Relaxed point defects in Mg2SnSiP4 (I-4)

Each is one defect in a periodic cell, named by the atoms that it adds and removes. Nearby atoms may have rearranged, and its site needn't be the most stable one. Unless it was free, the lattice is the bulk crystal's, which may come from another functional.

One P vacancy (Mg12P23Si6Sn6, charge +3), relaxed in r2SCAN:
47
Lattice="2.9003 -8.7009 -5.4427 2.9003 8.7009 -5.4427 8.7009 -2.9003 5.4427" pbc="T T T"
Mg 5.906 -2.867 -8.1
P 7.37 1.347 -6.976
P 4.273 -1.339 -6.895
P 10.012 -1.275 -6.923
P 4.215 4.461 -6.89
P 7.422 -4.548 -6.839
Mg 8.762 -2.878 -5.469
Sn 5.888 -0.013 -5.517
Sn 5.723 -5.831 -5.446
Mg 2.902 -2.878 -5.429
Mg 14.464 -2.878 -5.418
Sn 11.576 0.022 -5.442
Mg 2.948 2.87 -5.423
P 7.102 4.263 -4.055
P 7.119 -7.317 -3.994
P 4.487 -4.207 -4.008
P 7.148 -1.574 -3.994
P 12.885 -1.554 -3.978
P 10.223 1.593 -3.977
P 4.495 7.387 -4.019
P 10.291 -4.211 -3.924
P 4.527 1.458 -3.945
Si 5.458 3.202 -3.104
Mg 8.987 -0.294 -2.903
Si 5.802 -8.675 -2.758
Mg 2.885 -5.774 -2.77
Si 5.826 -2.913 -2.757
Mg 8.69 -5.796 -2.682
Si 11.653 -2.894 -2.669
Mg 2.798 -0.019 -2.724
Si 11.597 2.846 -2.712
Mg 8.656 5.844 -2.703
P 4.472 -1.564 -1.565
P 7.113 -4.207 -1.463
P 1.279 1.565 -1.466
P 10.218 4.184 -1.5
P 10.255 -7.357 -1.429
P 10.332 -1.661 -1.345
Mg 5.778 -5.812 -0.055
Sn 2.88 -2.836 -0.096
Sn 8.673 -2.95 0.03
Mg 5.589 -0.237 0.189
Sn 9.075 3.11 0.362
P 9.979 -4.513 1.478
P 7.399 -1.318 1.454
P 10.092 1.244 1.55
Si 8.644 0.007 2.787

One P vacancy (Mg12P23Si6Sn6, charge -3), loosely relaxed in r2SCAN:
47
Lattice="2.9003 -8.7009 -5.4427 2.9003 8.7009 -5.4427 8.7009 -2.9003 5.4427" pbc="T T T"
Mg 5.81 -2.918 -8.144
P 7.363 -4.497 -6.876
P 4.24 -1.305 -6.934
P 9.992 -1.339 -6.907
P 7.37 1.336 -6.916
P 4.249 4.559 -6.905
Mg 2.905 -2.863 -5.452
Sn 5.786 -5.776 -5.412
Sn 5.751 0.038 -5.435
Mg 8.742 -2.941 -5.338
P 10.451 -4.294 -4.119
P 4.357 1.611 -4.065
P 7.145 -7.356 -3.987
P 12.902 -1.531 -3.962
P 10.274 1.581 -4.005
P 4.467 7.381 -3.993
P 4.493 -4.149 -3.946
P 7.166 -1.452 -3.928
P 7.048 4.135 -3.912
Mg 8.854 -5.761 -2.835
Si 11.551 -2.924 -2.778
Si 5.798 -8.699 -2.734
Mg 2.889 -5.76 -2.721
Si 5.851 -2.817 -2.691
Mg 2.901 0.015 -2.709
Si 11.541 2.938 -2.703
Mg 8.683 5.743 -2.716
Mg 8.798 0.113 -2.559
Si 5.762 2.672 -2.594
P 10.342 -7.405 -1.456
P 7.169 -4.202 -1.478
P 10.316 -1.595 -1.464
P 4.604 -1.451 -1.396
P 1.283 1.501 -1.358
P 10.079 4.022 -1.398
Sn 8.498 2.083 -0.341
Mg 6.034 0.438 -0.176
Sn 8.688 -8.682 -0.038
Mg 5.783 -5.759 0.009
Sn 2.974 -2.872 0.037
Sn 8.712 -2.839 0.004
Mg 11.532 0.086 -0.046
Mg 11.43 5.686 0.007
P 7.354 -1.246 1.423
P 9.995 -4.457 1.471
P 10.059 1.301 1.543
Si 8.778 -0.035 2.746

One P vacancy (Mg12P23Si6Sn6, charge +1), loosely relaxed in r2SCAN:
47
Lattice="2.9003 -8.7009 -5.4427 2.9003 8.7009 -5.4427 8.7009 -2.9003 5.4427" pbc="T T T"
Mg 5.78 -2.867 -8.205
P 7.401 1.338 -6.959
P 4.245 -1.329 -6.886
P 10.033 -1.31 -6.913
P 4.247 4.484 -6.894
P 7.376 -4.459 -6.843
Sn 5.864 0.002 -5.501
Sn 5.751 -5.82 -5.426
Mg 2.895 -2.892 -5.424
Mg 8.767 -2.858 -5.377
Sn 11.598 -0.004 -5.438
P 10.329 -4.317 -4.059
P 7.159 -7.326 -3.994
P 4.514 -4.182 -3.977
P 12.913 -1.574 -3.977
P 4.497 1.525 -3.964
P 10.27 1.584 -3.973
P 7.121 4.252 -4.017
P 4.507 7.387 -4
P 7.163 -1.488 -3.923
Si 5.492 3.202 -3.017
Si 5.842 -8.693 -2.752
Mg 2.903 -5.779 -2.755
Si 11.621 -2.969 -2.778
Mg 8.739 -5.756 -2.702
Si 5.844 -2.869 -2.713
Mg 8.852 -0.052 -2.678
Mg 2.839 -0.007 -2.685
Si 11.575 2.901 -2.685
Mg 8.728 5.777 -2.655
P 4.544 -1.507 -1.472
P 10.276 -7.383 -1.437
P 7.132 -4.198 -1.442
P 10.328 -1.658 -1.434
P 1.287 1.545 -1.405
P 10.176 4.08 -1.402
Sn 8.491 2.543 -0.156
Sn 2.911 -2.823 -0.059
Mg 5.809 -5.813 -0.024
Sn 8.713 -2.913 0.029
Mg 11.578 0.014 0.014
Mg 11.513 5.724 0.004
Mg 5.879 0.024 0.069
P 10.003 -4.492 1.494
P 7.409 -1.336 1.492
P 10.027 1.31 1.506
Si 8.728 0 2.759

One P vacancy (Mg12P23Si6Sn6, charge -1), loosely relaxed in r2SCAN:
47
Lattice="2.9003 -8.7009 -5.4427 2.9003 8.7009 -5.4427 8.7009 -2.9003 5.4427" pbc="T T T"
Mg 5.889 -2.951 -8.089
P 4.217 -1.328 -6.937
P 10.028 -1.343 -6.899
P 7.402 1.316 -6.932
P 4.26 4.544 -6.918
Sn 5.757 0.019 -5.491
Sn 5.798 -5.794 -5.433
Mg 8.714 -2.948 -5.418
Sn 11.581 -0.007 -5.434
P 4.373 1.58 -4.131
P 7.162 -7.36 -4.008
P 10.324 -4.265 -4.009
P 4.495 -4.178 -3.981
P 12.915 -1.555 -3.965
P 7.123 -1.507 -3.995
P 10.27 1.613 -3.982
P 4.504 7.359 -3.965
P 7.087 4.146 -3.947
Si 5.844 -8.71 -2.741
Mg 2.914 -5.775 -2.725
Mg 8.723 -5.767 -2.72
Si 11.582 -2.904 -2.749
Si 5.814 -2.836 -2.716
Mg 2.9 0.02 -2.74
Mg 8.657 0.091 -2.727
Si 5.83 2.623 -2.732
Si 11.573 2.945 -2.691
Mg 8.699 5.748 -2.731
P 7.123 -4.181 -1.466
P 10.233 -1.553 -1.506
P 10.271 -7.399 -1.442
P 4.563 -1.476 -1.428
P 1.295 1.518 -1.38
P 4.56 4.09 -1.441
P 10.161 4.099 -1.389
Mg 6.007 0.305 -0.16
Mg 11.549 0.077 -0.054
Mg 5.784 -5.765 -0.013
Mg 11.58 -5.776 0.003
Sn 2.968 -2.885 0.028
Sn 8.687 -2.849 -0.002
Sn 8.535 2.551 0.013
Mg 11.524 5.705 0.035
P 7.36 -1.251 1.426
P 9.983 -4.442 1.462
P 10.105 1.304 1.607
Si 8.746 -0.028 2.766

One P vacancy (Mg12P23Si6Sn6, charge +2, atomic moments summing to 0.4 μB), loosely relaxed in r2SCAN:
47
Lattice="2.9003 -8.7009 -5.4427 2.9003 8.7009 -5.4427 8.7009 -2.9003 5.4427" pbc="T T T"
Mg 5.834 -2.849 -8.159
P 7.385 1.345 -6.965
P 4.262 -1.328 -6.884
P 10.027 -1.296 -6.919
P 4.224 4.474 -6.895
P 7.39 -4.495 -6.842
Sn 5.876 0 -5.506
Sn 5.736 -5.828 -5.437
Mg 2.901 -2.89 -5.435
Mg 8.762 -2.864 -5.418
Mg 14.433 -2.936 -5.412
Sn 11.59 0.007 -5.443
Mg 2.911 2.896 -5.419
P 7.137 -7.314 -3.983
P 4.501 -4.195 -3.995
P 10.311 -4.244 -3.979
P 12.908 -1.555 -3.976
P 7.149 -1.53 -3.956
P 10.249 1.595 -3.987
P 7.107 4.26 -4.035
P 4.506 7.39 -4.006
P 4.512 1.492 -3.95
Si 5.463 3.213 -3.064
Mg 2.897 -5.77 -2.759
Mg 8.954 -0.205 -2.827
Si 5.823 -8.684 -2.748
Mg 8.723 -5.767 -2.692
Si 5.834 -2.896 -2.735
Si 11.652 -2.927 -2.724
Mg 2.812 -0.01 -2.706
Si 11.586 2.881 -2.705
Mg 8.701 5.81 -2.686
P 7.124 -4.201 -1.45
P 4.494 -1.545 -1.527
P 10.216 4.152 -1.457
P 10.268 -7.377 -1.44
P 10.344 -1.665 -1.383
P 1.278 1.546 -1.423
Sn 2.887 -2.832 -0.078
Mg 5.789 -5.807 -0.041
Sn 8.701 -2.936 0.026
Sn 8.734 2.809 0.069
Mg 5.687 -0.156 0.164
P 10 -4.506 1.478
P 7.418 -1.33 1.47
P 10.076 1.281 1.549
Si 8.698 0 2.773

One P vacancy (Mg12P23Si6Sn6, charge -2, atomic moments summing to 0.3 μB), loosely relaxed in r2SCAN:
47
Lattice="2.9003 -8.7009 -5.4427 2.9003 8.7009 -5.4427 8.7009 -2.9003 5.4427" pbc="T T T"
Mg 5.844 -2.926 -8.123
P 7.383 -4.531 -6.869
P 4.237 -1.323 -6.93
P 10.012 -1.339 -6.904
P 7.389 1.32 -6.929
P 4.254 4.547 -6.914
Sn 5.765 0.021 -5.453
Sn 5.781 -5.78 -5.412
Mg 8.726 -2.939 -5.369
Sn 11.586 -0.001 -5.449
P 10.393 -4.304 -4.077
P 4.363 1.592 -4.105
P 7.17 -7.36 -4.018
P 4.487 -4.158 -3.954
P 12.912 -1.559 -3.969
P 10.271 1.588 -3.987
P 4.493 7.369 -3.983
P 7.159 -1.467 -3.936
P 7.063 4.122 -3.908
Mg 8.78 -5.762 -2.768
Si 11.575 -2.935 -2.768
Si 5.833 -8.7 -2.749
Mg 2.898 -5.775 -2.724
Si 5.834 -2.824 -2.698
Mg 2.905 0.013 -2.721
Si 11.565 2.94 -2.708
Mg 8.693 5.751 -2.731
Mg 8.72 0.138 -2.564
Si 5.756 2.651 -2.633
P 7.142 -4.193 -1.462
P 10.28 -1.587 -1.505
P 10.302 -7.405 -1.448
P 4.581 -1.474 -1.4
P 1.291 1.517 -1.378
P 10.131 4.063 -1.406
Mg 6.047 0.399 -0.235
Sn 8.499 2.338 -0.162
Mg 11.534 0.069 -0.062
Mg 5.78 -5.771 0.006
Mg 11.591 -5.772 -0.004
Sn 2.971 -2.895 0.042
Sn 8.704 -2.837 -0.005
Mg 11.491 5.695 0.009
P 7.349 -1.233 1.404
P 9.992 -4.444 1.462
P 10.085 1.304 1.567
Si 8.757 -0.028 2.744

One Mg vacancy (Mg11P24Si6Sn6, charge -2), relaxed in r2SCAN:
47
Lattice="2.9003 -8.7009 -5.4427 2.9003 8.7009 -5.4427 8.7009 -2.9003 5.4427" pbc="T T T"
Mg 5.778 0.066 -10.77
Mg 5.802 -2.895 -8.167
Si 8.698 -0.014 -8.112
P 7.305 1.353 -7.066
P 4.267 4.441 -7.067
P 7.374 -4.505 -6.907
P 4.188 -1.349 -6.881
P 10.06 -1.337 -6.884
Sn 5.852 0.023 -5.539
Mg 2.966 2.929 -5.541
Sn 5.736 5.761 -5.538
Sn 5.774 -5.756 -5.368
Mg 8.705 -2.911 -5.445
Sn 11.639 -0.065 -5.352
Mg 2.929 -2.955 -5.333
P 7.115 -7.4 -3.973
P 10.247 -4.276 -3.964
P 7.138 -1.539 -4.009
P 4.501 1.566 -4.03
P 10.286 1.628 -4.025
P 7.109 4.229 -4.038
P 4.518 7.356 -3.993
P 4.453 -4.289 -3.846
P 12.965 -1.518 -3.813
Si 5.811 -2.895 -2.78
Si 11.604 -2.916 -2.755
Mg 8.732 0.024 -2.766
Si 5.803 2.906 -2.757
Mg 8.683 -5.845 -2.675
Mg 2.916 0.014 -2.724
Si 11.592 2.924 -2.674
P 7.121 -4.198 -1.465
P 4.492 -1.59 -1.474
P 10.274 -1.594 -1.482
P 7.132 1.584 -1.483
P 10.283 -7.406 -1.41
P 1.34 1.584 -1.43
P 10.262 4.276 -1.428
Mg 5.734 -5.844 -0.106
Sn 8.702 -2.889 -0.01
Mg 5.797 0.005 -0.007
Sn 8.7 2.907 -0.002
P 10.037 1.303 1.434
P 9.999 -4.45 1.475
P 7.391 -1.311 1.462
Mg 5.784 -2.904 2.698
Si 8.717 0.003 2.747

One Mg vacancy (Mg11P24Si6Sn6, charge -1, atomic moments summing to 0.5 μB), loosely relaxed in r2SCAN:
47
Lattice="2.9003 -8.7009 -5.4427 2.9003 8.7009 -5.4427 8.7009 -2.9003 5.4427" pbc="T T T"
Mg 5.803 0.057 -10.795
Mg 5.798 -2.91 -8.165
Si 8.728 -0.032 -8.164
P 7.329 1.316 -7.054
P 4.246 4.458 -7.062
P 7.367 -4.502 -6.894
P 4.195 -1.372 -6.866
P 10.05 -1.321 -6.86
Sn 5.806 0.021 -5.518
Mg 2.949 2.914 -5.533
Sn 5.785 -5.784 -5.374
Mg 8.699 -2.914 -5.443
Sn 11.647 -0.019 -5.366
Mg 2.908 -2.962 -5.333
P 7.147 -7.391 -3.976
P 10.278 -4.252 -3.988
P 7.12 -1.547 -4.027
P 4.484 1.579 -4.022
P 10.257 1.622 -4.035
P 7.105 4.229 -4.012
P 4.506 7.34 -3.997
P 4.465 -4.285 -3.848
P 12.951 -1.549 -3.826
Si 5.805 -2.876 -2.752
Mg 8.711 0.014 -2.763
Mg 8.706 -5.82 -2.684
Si 11.592 -2.932 -2.706
Mg 2.913 0.018 -2.725
Si 5.794 2.901 -2.742
Mg 8.687 5.8 -2.731
P 7.136 -4.183 -1.474
P 4.486 -1.572 -1.465
P 10.257 -1.59 -1.478
P 7.132 1.585 -1.481
P 10.297 -7.399 -1.432
P 1.344 1.584 -1.434
P 10.274 4.252 -1.421
Mg 5.734 -5.795 -0.108
Sn 2.866 -2.941 -0.091
Sn 8.698 -2.882 0.001
Mg 5.813 0.003 -0.005
Sn 8.704 2.891 -0.004
P 10.04 1.302 1.43
P 10.006 -4.441 1.464
P 7.386 -1.316 1.472
Si 8.679 -5.765 2.718
Si 8.726 -0.004 2.736

One Si vacancy (Mg12P24Si5Sn6, charge -4), loosely relaxed in r2SCAN:
47
Lattice="2.9003 -8.7009 -5.4427 2.9003 8.7009 -5.4427 8.7009 -2.9003 5.4427" pbc="T T T"
Mg 5.809 -0.017 -10.859
Mg 5.921 -2.979 -8.085
Mg 5.769 2.893 -8.047
P 4.228 -1.398 -7
P 10.01 -1.328 -6.893
P 7.362 1.291 -6.835
P 4.22 4.535 -6.829
Sn 5.804 -5.64 -5.484
Mg 8.592 -3.015 -5.537
Mg 2.908 -2.891 -5.437
Sn 5.649 0.001 -5.401
Sn 11.579 0.012 -5.443
Mg 2.98 2.796 -5.376
Mg 8.592 3 -5.334
P 10.308 -4.269 -4.08
P 7.08 -7.349 -4.028
P 7.109 -1.593 -4.026
P 12.902 -1.574 -3.963
P 10.277 1.589 -3.978
P 4.525 7.383 -3.985
P 4.406 -4.221 -3.885
P 4.579 1.605 -3.945
P 7.036 4.252 -3.888
Mg 8.69 -5.793 -2.793
Si 11.575 -2.97 -2.753
Mg 2.942 0.109 -2.844
Mg 8.66 5.754 -2.793
Si 5.8 -8.663 -2.71
Si 5.781 -2.849 -2.721
Mg 8.65 0.006 -2.666
Si 11.606 2.911 -2.691
P 7.158 1.633 -1.579
P 10.277 -7.385 -1.475
P 7.104 -4.232 -1.48
P 10.281 -1.609 -1.501
P 4.479 -1.476 -1.52
P 4.499 4.078 -1.536
P 1.313 1.584 -1.417
P 10.269 4.204 -1.426
Mg 5.894 0.121 -0.099
Sn 8.693 2.704 -0.066
Sn 3.066 -2.892 0.045
Sn 8.673 -2.881 -0.022
P 10.001 -4.454 1.453
P 7.37 -1.311 1.474
P 10.101 1.301 1.51
Si 8.745 -0.008 2.718

One Si vacancy (Mg12P24Si5Sn6, charge -3, atomic moments summing to 0.5 μB), loosely relaxed in r2SCAN:
47
Lattice="2.9003 -8.7009 -5.4427 2.9003 8.7009 -5.4427 8.7009 -2.9003 5.4427" pbc="T T T"
Mg 5.817 -0.016 -10.858
Mg 5.943 -3.018 -8.117
Si 8.684 0.02 -8.134
Mg 5.779 2.892 -8.062
P 4.237 -1.413 -7.007
P 10.017 -1.329 -6.89
P 7.356 1.286 -6.833
P 4.225 4.523 -6.832
Sn 5.798 -5.67 -5.46
Mg 8.616 -2.99 -5.516
Mg 2.9 -2.883 -5.438
Sn 5.647 -0.01 -5.418
Sn 11.589 0.005 -5.446
Mg 3.005 2.789 -5.37
Mg 8.615 3.001 -5.369
P 7.054 -7.346 -3.988
P 10.296 -4.24 -4.043
P 7.101 -1.586 -4.03
P 12.912 -1.573 -3.966
P 10.287 1.6 -3.995
P 4.524 7.361 -3.981
P 4.414 -4.214 -3.903
P 4.596 1.572 -3.92
P 7.097 4.252 -3.894
Mg 8.687 -5.795 -2.777
Mg 8.65 0.03 -2.757
Mg 2.93 0.09 -2.841
Si 5.783 -2.852 -2.721
Si 11.592 -2.949 -2.738
Si 11.607 2.904 -2.687
P 10.273 -7.377 -1.475
P 7.113 -4.223 -1.492
P 10.28 -1.581 -1.497
P 4.454 -1.507 -1.517
P 7.083 1.624 -1.514
P 4.562 4.027 -1.492
P 1.314 1.588 -1.433
P 10.269 4.227 -1.447
Sn 8.683 -2.885 -0.034
Mg 5.777 0.087 -0.045
Sn 8.684 2.811 -0.04
Sn 3.056 -2.922 0.055
P 7.386 -1.283 1.431
P 9.993 -4.456 1.456
P 10.076 1.299 1.461
Mg 5.779 -2.906 2.627
Si 8.733 0.004 2.715

One Sn vacancy (Mg12P24Si6Sn5, charge -4), relaxed in r2SCAN:
47
Lattice="2.9003 -8.7009 -5.4427 2.9003 8.7009 -5.4427 8.7009 -2.9003 5.4427" pbc="T T T"
Mg 5.708 -2.687 -8.02
Mg 5.881 2.704 -8.01
P 7.341 -4.369 -6.889
P 10.059 -1.306 -6.933
P 4.227 4.447 -6.901
P 7.338 1.083 -6.771
P 4.244 -1.106 -6.748
Sn 5.818 -5.766 -5.457
Mg 3.021 -2.839 -5.479
Mg 8.584 2.763 -5.453
Mg 2.927 -8.683 -5.412
Mg 8.575 -2.745 -5.383
Sn 11.618 -0.019 -5.432
Mg 2.941 2.837 -5.365
P 7.196 -7.386 -4.076
P 10.208 -4.174 -4.058
P 6.882 -1.529 -4.069
P 4.661 1.558 -4.137
P 10.275 1.537 -3.955
P 7.096 4.249 -3.971
P 4.53 7.417 -3.956
P 4.458 -4.305 -3.92
P 12.89 -1.608 -3.948
Mg 3.098 0.062 -2.882
Si 5.913 -2.944 -2.76
Mg 8.519 -0.098 -2.842
Si 5.645 2.936 -2.785
Si 5.822 -8.571 -2.681
Mg 8.708 -5.794 -2.748
Si 11.587 -3.007 -2.658
Si 11.619 2.876 -2.718
P 4.503 -1.646 -1.502
P 10.233 -1.549 -1.509
P 1.366 1.556 -1.504
P 7.098 1.644 -1.54
P 10.306 -7.376 -1.448
P 7.097 -4.328 -1.375
P 10.291 4.209 -1.448
Mg 5.842 -0.017 -0.106
Sn 2.893 -2.876 -0.005
Sn 8.731 -2.937 -0.047
Sn 8.64 2.907 -0.003
P 7.418 -1.329 1.426
P 10.047 -4.485 1.47
P 10.034 1.382 1.472
Mg 5.812 -2.901 2.706
Si 8.732 0.014 2.713

One Sn vacancy (Mg12P24Si6Sn5, charge -3, atomic moments summing to 0.5 μB), relaxed in r2SCAN:
47
Lattice="2.9003 -8.7009 -5.4427 2.9003 8.7009 -5.4427 8.7009 -2.9003 5.4427" pbc="T T T"
Mg 5.818 0.013 -10.854
Mg 5.696 -2.697 -8.055
Mg 5.884 2.705 -8.032
P 10.065 -1.292 -6.956
P 7.328 -4.394 -6.926
P 4.234 4.43 -6.908
P 4.249 -1.114 -6.758
P 7.333 1.081 -6.772
Sn 5.814 -5.764 -5.456
Mg 2.987 -2.831 -5.511
Mg 8.591 -2.747 -5.47
Mg 8.6 2.78 -5.504
Mg 2.972 2.798 -5.395
Sn 5.77 5.794 -5.422
P 7.18 -7.377 -4.073
P 10.203 -4.161 -4.066
P 12.89 -1.604 -3.953
P 6.977 -1.518 -3.97
P 4.647 1.482 -4.044
P 10.29 1.567 -3.996
P 7.11 4.22 -3.977
P 4.521 7.413 -3.958
P 4.438 -4.278 -3.946
Mg 8.707 -5.791 -2.771
Mg 3.016 0.028 -2.811
Mg 8.599 0.003 -2.787
Si 5.702 2.911 -2.75
Si 5.812 -8.571 -2.691
Si 11.596 -3.007 -2.671
Si 5.822 -2.927 -2.73
Si 11.62 2.873 -2.716
P 10.294 -7.371 -1.468
P 4.463 -1.636 -1.46
P 10.242 -1.56 -1.516
P 1.347 1.571 -1.484
P 7.114 1.64 -1.488
P 10.296 4.207 -1.451
P 7.108 -4.279 -1.427
Mg 5.833 -0.016 -0.078
Sn 8.727 -8.723 -0.004
Sn 8.726 -2.918 -0.039
Sn 8.669 2.918 0.015
P 7.412 -1.328 1.435
P 10.036 -4.49 1.462
P 10.055 1.355 1.458
Mg 5.814 -2.911 2.705
Si 8.728 0.017 2.711

One interstitial P atom (Mg12P25Si6Sn6, charge +1), relaxed in r2SCAN:
49
Lattice="2.9003 -8.7009 -5.4427 2.9003 8.7009 -5.4427 8.7009 -2.9003 5.4427" pbc="T T T"
Mg 5.819 -2.925 -8.2
Si 8.631 0.023 -8.141
P 4.188 4.505 -6.955
P 4.349 -1.383 -6.881
P 9.963 -1.282 -6.861
P 7.325 1.368 -6.903
P 7.35 -4.37 -6.794
Mg 2.915 2.935 -5.46
Sn 5.792 -5.774 -5.393
Sn 5.731 0.139 -5.435
Sn 5.704 5.822 -5.441
Mg 8.694 -2.784 -5.279
P 10.434 1.773 -4.219
P 4.452 -4.185 -3.986
P 10.305 -4.241 -3.978
P 12.905 -1.562 -3.999
P 7.062 4.277 -3.994
P 4.422 7.41 -3.991
P 7.073 -7.361 -3.914
P 4.399 1.657 -3.937
P 6.983 -1.368 -3.775
Mg 9.729 -0.09 -2.881
Mg 2.873 -5.771 -2.762
Mg 8.671 -5.771 -2.706
Si 11.722 -3.018 -2.723
Si 5.679 -2.879 -2.651
Mg 2.857 0.072 -2.675
Si 5.671 3.058 -2.748
Mg 8.629 5.816 -2.679
P 7.536 -0.235 -1.946
P 10.321 -7.32 -1.505
P 7.091 -4.151 -1.467
P 10.231 4.201 -1.522
P 4.355 -1.564 -1.42
P 1.315 1.644 -1.417
P 10.513 -1.794 -1.348
P 6.743 1.731 -1.311
Sn 8.775 -8.674 -0.118
Mg 5.725 -5.727 -0.038
Mg 11.588 -5.735 0.019
Sn 8.64 -2.825 0.005
Sn 8.686 2.883 -0.039
Mg 5.692 -0.106 0.123
P 10.04 -4.358 1.446
P 10.014 1.317 1.402
P 7.364 -1.316 1.563
Si 8.757 -5.713 2.662
Si 8.724 0.035 2.722
Mg 8.656 -2.89 5.401

One interstitial P atom (Mg12P25Si6Sn6, charge +3), loosely relaxed in r2SCAN:
49
Lattice="2.9003 -8.7009 -5.4427 2.9003 8.7009 -5.4427 8.7009 -2.9003 5.4427" pbc="T T T"
Mg 5.832 -2.806 -8.085
Si 8.755 -0.073 -8.122
Mg 5.78 2.899 -8.132
P 7.443 1.338 -6.944
P 4.17 4.477 -6.898
P 7.397 -4.405 -6.834
P 4.255 -1.271 -6.808
P 10.031 -1.329 -6.801
Sn 5.771 -5.807 -5.597
Mg 2.94 -8.64 -5.409
Sn 11.615 -0.005 -5.363
Sn 5.865 0.063 -5.425
Mg 2.914 2.928 -5.353
Mg 8.676 2.904 -5.424
Sn 5.725 5.716 -5.376
Mg 8.7 -2.851 -5.286
P 4.432 -4.346 -4.095
P 7.149 -7.291 -3.98
P 10.292 1.645 -3.994
P 4.518 7.401 -3.979
P 10.313 -4.163 -3.876
P 12.941 -1.568 -3.934
P 4.537 1.594 -3.922
P 7.138 4.211 -3.923
P 7.053 -1.52 -3.806
Si 5.656 -3.035 -2.807
Mg 2.847 0.013 -2.831
Mg 8.908 0.027 -2.735
Si 5.76 2.978 -2.662
Mg 8.738 -5.7 -2.603
Si 11.655 -2.858 -2.641
P 4.232 -1.767 -1.612
P 1.287 1.569 -1.57
P 7.028 -4.197 -1.469
P 10.3 4.344 -1.496
P 10.225 -7.371 -1.4
P 10.311 -1.551 -1.386
Mg 6.326 -0.661 -1.335
P 7.162 1.711 -1.266
Sn 8.646 -2.877 -0.094
Mg 11.564 -5.752 0.011
Sn 8.867 3.104 0.126
P 6.385 1.039 0.871
P 9.913 -4.406 1.419
P 7.235 -1.049 1.353
P 10.072 1.409 1.517
Si 8.683 -5.755 2.748
Mg 5.738 -2.813 2.713
Si 8.703 0.13 2.745

One interstitial P atom (Mg12P25Si6Sn6, charge -1), loosely relaxed in r2SCAN:
49
Lattice="2.9003 -8.7009 -5.4427 2.9003 8.7009 -5.4427 8.7009 -2.9003 5.4427" pbc="T T T"
Mg 5.771 -3.018 -8.134
Si 8.608 -0.286 -7.922
Mg 5.768 2.875 -7.944
P 4.189 4.556 -6.855
P 4.276 -1.374 -6.845
P 7.346 1.17 -6.792
P 10.044 -1.509 -6.698
P 7.704 -5.647 -5.616
Mg 2.937 2.9 -5.427
Mg 2.928 8.654 -5.399
Sn 5.772 -0.06 -5.334
Mg 8.731 -3.098 -5.242
Sn 5.426 -6.02 -4.984
P 7.363 4.231 -4.313
P 7.116 -1.639 -3.958
P 4.565 1.635 -3.969
P 10.381 1.584 -4.03
P 10.462 -4.289 -3.906
P 13.019 -1.561 -3.925
P 4.438 7.238 -3.923
P 4.287 -4.151 -3.782
P 6.889 -7.603 -3.65
Mg 8.594 -5.773 -3.003
Si 6.105 2.977 -2.97
Mg 8.827 -0.052 -2.829
Si 11.718 -2.924 -2.685
Si 5.764 -2.849 -2.656
Mg 2.925 0.137 -2.676
P 4.909 4.434 -1.819
P 7.196 -4.176 -1.558
P 7.327 1.604 -1.639
P 10.197 -7.334 -1.544
P 10.352 -1.597 -1.471
P 10.299 4.278 -1.516
P 4.495 -1.451 -1.425
P 1.231 1.607 -1.434
Mg 5.995 -5.911 -0.218
Mg 5.658 0.422 -0.074
Sn 8.797 2.897 -0.058
Sn 8.774 -8.735 -0.011
Mg 11.511 -5.793 -0.006
Sn 2.941 -2.849 -0.027
Sn 8.673 -2.822 -0.024
P 7.288 -1.187 1.343
P 10.033 -4.358 1.46
P 10.028 1.278 1.45
Mg 5.794 -2.861 2.637
Si 8.737 -5.739 2.696
Si 8.632 0.024 2.704

One interstitial P atom (Mg12P25Si6Sn6, charge -3), loosely relaxed in r2SCAN:
49
Lattice="2.9003 -8.7009 -5.4427 2.9003 8.7009 -5.4427 8.7009 -2.9003 5.4427" pbc="T T T"
Mg 5.73 -2.859 -8.057
Si 8.652 -0.124 -8.121
P 4.239 4.555 -6.998
P 7.254 -4.529 -6.921
P 9.986 -1.482 -6.868
P 7.383 1.274 -6.892
P 4.249 -1.182 -6.805
Sn 11.575 -0.091 -5.464
Sn 5.736 -5.905 -5.45
Mg 8.905 -3.352 -5.394
Sn 5.862 -0.009 -5.336
P 4.325 1.587 -4.148
P 10.313 1.555 -4.072
P 6.998 4.184 -4.076
P 4.471 -4.225 -4.031
P 7.235 -1.696 -4.043
P 4.449 7.28 -3.962
P 7.027 -7.486 -3.937
P 12.927 -1.55 -3.94
P 10.193 -3.978 -3.31
Mg 8.778 -5.974 -2.897
Si 5.591 2.878 -2.861
Si 5.834 -2.913 -2.754
Mg 2.876 -0.026 -2.784
Mg 8.706 0.028 -2.799
Mg 8.657 5.691 -2.799
Mg 2.925 -5.793 -2.725
Si 11.607 -2.622 -2.445
P 6.95 1.537 -1.758
P 10.22 4.104 -1.68
P 10.263 -7.536 -1.492
P 7.125 -4.282 -1.525
P 4.54 -1.537 -1.494
P 10.221 -1.296 -1.292
P 1.242 1.349 -1.33
Mg 11.609 -5.84 -0.165
Sn 2.909 -2.854 -0.077
Sn 8.689 -2.886 -0.085
Mg 5.795 -5.799 -0.004
Mg 5.885 0.145 0.025
Mg 11.541 0.289 0.041
P 7.04 2.816 -0.012
Mg 11.398 5.553 0.047
Sn 9.258 3.452 0.831
P 10.079 -4.485 1.281
P 7.335 -1.387 1.432
P 10.074 1.192 1.785
Si 8.719 -5.732 2.575
Si 8.71 -0.205 2.787
